Relaxed structures from a DFT study of gaseous MoO2Me; name: methyldioxomolybdenum

They can include metastable forms and fragments. An ion may have rearranged or come apart. Learned potentials proposed many of the starting structures.

The neutral form of Mo(O)2Me (1 C, 3 H, 1 Mo and 2 O atoms, doublet), relaxed in ωB97X-D3(BJ):
7
pbc="F F F"
Mo -1.188 0.071 0.06
O -1.704 -0.894 1.327
O -1.602 1.677 0.285
C 0.861 -0.165 -0.321
H 1.349 -0.895 0.323
H 0.862 -0.564 -1.355
H 1.422 0.77 -0.32

The cation of Mo(O)2Me (1 C, 3 H, 1 Mo and 2 O atoms, charge +1, singlet), relaxed in ωB97X-D3(BJ):
7
pbc="F F F"
Mo -1.208 0.272 -0.095
O -1.755 -1.02 0.753
O -1.204 1.516 0.974
C 0.789 -0.141 -0.358
H 1.319 -0.337 0.575
H 0.836 -1.031 -1
H 1.223 0.74 -0.848

The anion of Mo(O)2Me (1 C, 3 H, 1 Mo and 2 O atoms, charge -1, triplet), relaxed in ωB97X-D3(BJ):
7
pbc="F F F"
Mo -1.14 0 0.416
O -1.844 -1.557 0.715
O -1.83 1.561 0.726
C 0.923 -0.009 -0.351
H 1.671 -0.279 0.406
H 1.041 -0.708 -1.19
H 1.18 0.991 -0.722
